Relaxed structures: Cc Ga2S3(010) on Fd-3m Si(100)

2 cells of Ga2S3(010) on 9 of Si(100), with [100] along [011]; the film is strained by +3.8% and −4.3% in the plane and +0.3% along its normal. The learned potential PET-MAD placed the film on the substrate, for up to three pairs of terminations. DFT then relaxed up to 6 Å on each side of the interface, with the rest of the substrate held and the rest of the film rigid, and the same atoms of each slab alone.

The strained slab of Cc Ga2S3(010) alone (48 Ga and 72 S atoms), relaxed in r2SCAN+rVV10:
120
Lattice="-11.5209 0 0 -3.8403 -11.5209 0 0 0 35.84" pbc="T T F"
S -8.806 -10.626 7.099
S -12.645 -4.865 7.098
Ga -11.414 -6.409 7.92
Ga -3.734 -0.649 7.921
S -11.445 -8.415 8.731
S -3.764 -2.655 8.732
Ga -8.475 -10.028 9.304
Ga -12.316 -4.268 9.303
S -8.043 -7.801 9.399
S -11.883 -2.041 9.399
S -6.342 -10.967 9.568
S -10.182 -5.206 9.567
Ga -10.17 -7.372 10.281
Ga -2.489 -1.612 10.282
S -10.075 -11.013 10.477
S -13.857 -10.739 10.473
S -2.394 -5.253 10.477
S -6.177 -4.979 10.473
Ga -6.552 -7.047 10.931
Ga -10.392 -1.286 10.931
S -5.78 -8.451 12.372
S -9.62 -2.69 12.372
Ga -10.029 -10.177 12.502
S -10.029 -7.86 12.509
Ga -2.349 -4.417 12.502
S -2.348 -2.1 12.509
Ga -13.787 -10.194 12.635
S -13.725 -7.912 12.565
Ga -6.107 -4.434 12.636
S -6.045 -2.152 12.565
Ga -4.229 -7.345 13.532
Ga -8.069 -1.584 13.532
S -8.044 -10.726 13.62
S -11.884 -4.966 13.62
S -4.04 -11.051 13.673
S -7.88 -5.29 13.673
S -11.845 -10.836 13.757
Ga -11.903 -7.238 13.757
S -4.164 -5.076 13.757
Ga -4.222 -1.477 13.757
Ga -4.171 -10.175 15.689
Ga -8.011 -4.415 15.689
S -11.811 -8.108 15.775
S -7.965 -7.967 15.759
S -4.154 -7.896 15.789
S -4.13 -2.348 15.775
S -11.805 -2.207 15.759
S -7.995 -2.136 15.789
Ga -8.056 -10.257 15.884
Ga -11.896 -4.497 15.884
Ga -9.977 -7.373 16.743
Ga -2.297 -1.613 16.743
S -13.753 -10.777 16.837
S -6.073 -5.016 16.837
S -9.888 -10.989 16.855
S -6.042 -10.844 16.872
Ga -6.093 -7.297 16.94
S -2.208 -5.229 16.855
S -9.882 -5.083 16.872
Ga -9.933 -1.537 16.94
Ga -9.931 -10.175 18.9
Ga -2.251 -4.415 18.9
S -6.05 -8.108 18.986
S -13.725 -7.967 18.97
S -9.915 -7.896 19
S -9.89 -2.348 18.986
S -6.045 -2.207 18.97
S -2.234 -2.136 19
Ga -13.816 -10.257 19.095
Ga -6.135 -4.497 19.095
S -7.993 -10.777 20.048
Ga -4.217 -7.373 19.954
S -11.833 -5.016 20.048
Ga -8.057 -1.613 19.954
S -4.128 -10.989 20.066
S -11.802 -10.844 20.083
S -7.968 -5.229 20.066
S -4.121 -5.083 20.083
Ga -11.853 -7.297 20.151
Ga -4.172 -1.537 20.151
Ga -4.213 -10.12 22.081
S -8.002 -7.956 22.082
Ga -8.053 -4.359 22.081
S -11.843 -2.196 22.082
S -11.726 -8.159 22.174
S -4.193 -7.847 22.222
S -4.046 -2.399 22.174
S -8.034 -2.087 22.222
Ga -8.069 -10.23 22.299
Ga -11.91 -4.469 22.299
Ga -9.944 -7.305 23.2
Ga -2.263 -1.545 23.2
S -6.042 -10.784 23.275
S -13.859 -10.739 23.32
Ga -6.176 -7.297 23.331
S -9.882 -5.024 23.275
S -6.178 -4.979 23.32
Ga -10.016 -1.537 23.331
S -9.624 -11.327 23.462
S -1.943 -5.567 23.462
Ga -10.401 -9.919 24.901
Ga -2.721 -4.159 24.901
S -6.244 -8.114 25.362
S -10.002 -7.854 25.364
S -10.085 -2.354 25.362
S -2.321 -2.093 25.364
Ga -14.011 -10.253 25.545
Ga -6.33 -4.492 25.545
S -14.023 -8.077 26.239
S -6.342 -2.317 26.239
S -11.887 -10.674 26.436
S -4.206 -4.913 26.436
Ga -4.634 -7.143 26.525
Ga -8.475 -1.382 26.525
S -3.765 -11.285 27.105
S -7.605 -5.524 27.105
Ga -3.713 -9.274 27.906
Ga -7.553 -3.514 27.906
S -4.947 -7.736 28.742
S -8.787 -1.976 28.742
